Relaxed surfaces of GeSeN2Mg6 (Fm-3m)

Miller indices refer to the conventional cell with roughly a = 8.5 Å. A slab's termination, or an adsorbate's site, needn't be the most stable one. Unless it was free, the lattice is the bulk crystal's, which may come from another functional.

A (100) slab (3 Ge, 18 Mg, 6 N and 3 Se atoms), relaxed in r2SCAN with the first 10 atoms held:
30
Lattice="5.9763 0 0 0 5.9763 0 0 0 24.8848" pbc="T T F"
Se 0 0 11.386
Mg 2.988 0 11.386
Mg 0 2.988 11.386
Ge 2.988 2.988 11.386
N 2.988 0 13.499
Mg 1.494 1.494 13.499
Mg 4.482 1.494 13.499
N 0 2.988 13.499
Mg 1.494 4.482 13.499
Mg 4.482 4.482 13.499
Ge 0 0 7.144
Mg 2.988 0 7.111
Mg 0 2.988 7.111
Se 2.988 2.988 7.275
Mg 1.496 1.496 9.162
Mg 4.48 1.496 9.162
Mg 1.496 4.48 9.162
Mg 4.48 4.48 9.162
N 2.988 0 9.286
N 0 2.988 9.286
Mg 2.988 0 15.605
Mg 0 2.988 15.605
Ge 0 0 15.683
Se 2.988 2.988 15.89
Mg 1.435 1.435 17.7
Mg 4.541 1.435 17.7
Mg 1.435 4.541 17.7
Mg 4.541 4.541 17.7
N 2.988 0 17.773
N 0 2.988 17.773

A (110) slab (4 Ge, 24 Mg, 8 N and 4 Se atoms), relaxed in r2SCAN:
40
Lattice="5.9763 0 0 0 8.4518 0 0 0 26.2727" pbc="T T F"
Mg 1.765 2.263 7.667
Mg 1.765 6.189 7.667
Se 2.99 0 8.077
Mg 5.688 4.226 8.531
N 0.076 2.103 8.739
N 0.076 6.349 8.739
Mg 0.128 0 8.805
Ge 2.973 4.226 8.752
Mg 4.241 2 9.782
Mg 4.241 6.452 9.782
Mg 1.257 2.244 10.449
Mg 1.257 6.208 10.449
Ge 0.006 0 11.614
N 3.011 2.108 11.608
Mg 3.154 4.226 11.615
N 3.011 6.343 11.608
Mg 2.872 0 11.66
Se 5.961 4.226 11.773
Mg 4.703 2.003 12.907
Mg 4.703 6.448 12.907
Mg 1.715 2.222 13.366
Mg 1.715 6.229 13.366
Se 2.973 0 14.499
Mg 5.86 4.226 14.612
Mg 0.166 0 14.657
N 0.023 2.118 14.665
Ge 2.994 4.226 14.659
N 0.023 6.334 14.665
Mg 4.245 1.982 15.824
Mg 4.245 6.47 15.824
Mg 1.253 2.226 16.49
Mg 1.253 6.226 16.49
Ge 5.961 0 17.521
N 3.064 2.123 17.534
Mg 3.116 4.226 17.467
N 3.064 6.329 17.534
Mg 2.7 0 17.741
Se 0.002 4.226 18.195
Mg 4.754 1.963 18.605
Mg 4.754 6.489 18.605

A (210) slab (6 Ge, 36 Mg, 12 N and 6 Se atoms), relaxed in r2SCAN with the first 20 atoms held:
60
Lattice="8.4518 0 0 -4.2259 9.4494 0 0 0 24.7144" pbc="T T F"
Mg 0 0.945 10.94
N 2.113 0.945 10.94
Mg 4.226 0.945 10.94
N 6.339 0.945 10.94
Mg -2.113 5.67 10.94
Mg 2.113 5.67 10.94
Mg 2.113 2.835 11.885
Mg 6.339 2.835 11.885
Ge 0 7.56 11.885
Se 4.226 7.56 11.885
Mg 2.113 0 12.83
Mg 6.339 0 12.83
N -2.113 4.725 12.83
Mg 0 4.725 12.83
N 2.113 4.725 12.83
Mg 4.226 4.725 12.83
Ge 0 1.89 13.775
Se 4.226 1.89 13.775
Mg -2.113 6.615 13.775
Mg 2.113 6.615 13.775
Mg 0 2.501 6.941
Mg 4.226 2.73 7.06
N 2.082 2.914 7.204
N 6.37 2.914 7.204
Mg -2.242 7.965 7.385
Mg 2.242 7.965 7.385
Se 0 9.289 7.769
Ge 4.226 9.396 8.203
Mg 2.187 4.597 8.253
Mg 6.265 4.597 8.253
Mg 2.101 1.758 8.905
Mg 6.351 1.758 8.905
N -2.072 6.596 8.936
N 2.072 6.596 8.936
Mg 4.226 6.591 9.09
Mg 0 6.709 9.225
Ge 4.226 3.81 10.007
Se 0 3.875 10.015
Mg -2.137 8.468 10.133
Mg 2.137 8.468 10.133
Mg 2.057 3.541 14.62
Mg 6.395 3.541 14.62
N -2.117 8.488 14.665
N 2.117 8.488 14.665
Mg 4.226 8.668 14.808
Mg 0 8.462 14.866
Se 0 5.54 15.699
Mg 2.179 0.855 15.928
Mg 6.273 0.855 15.928
Ge 4.226 5.883 15.875
Mg 0 2.551 16.636
N 2.134 2.832 16.567
N 6.318 2.832 16.567
Mg -2.231 7.75 16.733
Mg 2.231 7.75 16.733
Mg 4.226 2.403 17.046
Mg 2.267 4.708 17.126
Mg 6.185 4.708 17.126
Se 0 0.033 17.415
Ge 0 9.134 17.527

A (311) slab (10 Ge, 60 Mg, 20 N and 10 Se atoms), relaxed in r2SCAN with the first 38 atoms held:
100
Lattice="10.3513 0 0 3.4504 11.4438 0 0 0 27.0616" pbc="T T F"
Mg 0.863 1.3 11.62
Mg 6.038 1.3 11.62
Mg 1.725 4.161 11.62
Ge 6.901 4.161 11.62
Mg 2.588 7.022 11.62
Mg 7.763 7.022 11.62
Mg 3.45 9.883 11.62
Ge 8.626 9.883 11.62
N 3.45 5.202 12.257
N 5.176 10.924 12.257
Mg 3.45 0.52 12.894
Se 8.626 0.52 12.894
Mg 4.313 3.381 12.894
Mg 9.489 3.381 12.894
Mg 5.176 6.242 12.894
Se 10.351 6.242 12.894
Mg 6.038 9.103 12.894
Mg 11.214 9.103 12.894
N 5.176 1.561 13.531
N 6.901 7.282 13.531
Ge 1.725 2.601 14.168
Mg 6.901 2.601 14.168
Mg 2.588 5.462 14.168
Mg 7.763 5.462 14.168
Ge 3.45 8.323 14.168
Mg 8.626 8.323 14.168
Mg 4.313 11.184 14.168
Mg 9.489 11.184 14.168
N 8.626 3.641 14.805
N 10.351 9.363 14.805
Mg 4.313 1.821 15.442
Mg 9.489 1.821 15.442
Se 5.176 4.682 15.442
Mg 10.351 4.682 15.442
Mg 6.038 7.543 15.442
Mg 11.214 7.543 15.442
Se 6.901 10.403 15.442
Mg 12.077 10.403 15.442
N 2.181 2.453 7.391
Mg 2.413 0.606 7.756
Se 8.555 3.538 7.848
Mg 3.38 3.871 7.783
Se 10.271 9.357 7.815
Mg 8.183 0.739 7.976
Mg 4.299 6.512 7.981
Mg 9.978 6.64 7.961
Mg 5.139 9.358 7.981
N 5.15 4.704 8.497
N 6.857 10.39 8.499
Mg 11.079 2.844 8.672
Mg 6.982 5.539 9.044
Mg 12.663 8.656 8.993
Mg 6.1 2.941 9.084
Ge 1.822 5.853 9.097
Mg 7.87 8.668 9.07
Ge 3.45 11.26 9.084
Mg 8.647 11.294 9.088
N 6.867 1.038 9.587
N 8.622 6.76 9.57
Mg 8.59 2.195 10.348
Mg 9.513 4.91 10.267
Mg 4.354 4.899 10.406
Mg 10.307 7.866 10.449
Mg 6.076 10.696 10.398
Mg 11.186 10.665 10.383
Se 3.569 2.044 10.534
Se 5.271 7.771 10.489
N 10.378 3.116 10.943
N 12.053 8.854 11.04
N 12.074 5.724 16.045
N 10.324 0.007 16.083
Mg 7.606 3.937 16.599
Ge 8.616 6.767 16.631
Mg 9.333 9.681 16.599
Mg 1.734 1.017 16.693
Ge 6.878 1.046 16.747
Mg 2.614 3.907 16.67
Mg 3.478 6.736 16.668
Mg 4.346 9.641 16.693
N 3.419 2.089 17.401
N 5.149 7.812 17.42
Mg 4.13 0.208 18.138
Mg 9.708 0.198 18.149
Mg 5.055 3.255 18.134
Se 10.278 3.264 18.138
Mg 11.467 5.904 18.076
Se 11.938 8.763 18.138
Mg 5.795 5.962 18.262
Mg 6.707 9.002 18.264
N 6.904 4.21 18.547
N 8.605 9.84 18.548
N 7.828 0.761 18.57
Mg 8.571 5.304 18.893
Mg 9.385 8.007 18.894
Mg 7.878 2.587 19.13
Mg 10.311 10.656 19.132
Mg 2.346 2.425 19.245
Ge 3.379 5.198 19.263
Mg 4.015 8.141 19.254
Ge 5.117 10.967 19.259
